Relaxed crystal structures

CuBO2 (R-3m), relaxed in r2SCAN+U:
{"group": "R-3m", "cell": {"a": 2.51, "c": 16.575}, "sites": [["Cu", "3a", 0, 0, 0], ["B", "3b", 0, 0, 0.5], ["O", "6c", 0, 0, 0.1142]]}

HBO2 (R-3m), relaxed in r2SCAN+U:
{"group": "R-3m", "cell": {"a": 2.479, "c": 12.441}, "sites": [["H", "3a", 0, 0, 0], ["B", "3b", 0, 0, 0.5], ["O", "6c", 0, 0, 0.0968]]}

Cu2BeO2 (I4/mmm), relaxed in r2SCAN+U:
{"group": "I4/mmm", "cell": {"a": 7.634, "c": 4.44}, "sites": [["Be", "4d", 0, 0.5, 0.25], ["Cu", "8h", 0.325, 0.325, 0], ["O", "8j", 0.1563, 0.5, 0]]}

CuMg4O5 (I4/m), relaxed in r2SCAN+U:
{"group": "I4/m", "cell": {"a": 6.728, "c": 4.113}, "sites": [["Cu", "2a", 0, 0, 0], ["Mg", "8h", 0.1982, 0.3961, 0], ["O", "2b", 0, 0, 0.5], ["O", "8h", 0.3062, 0.1042, 0]]}
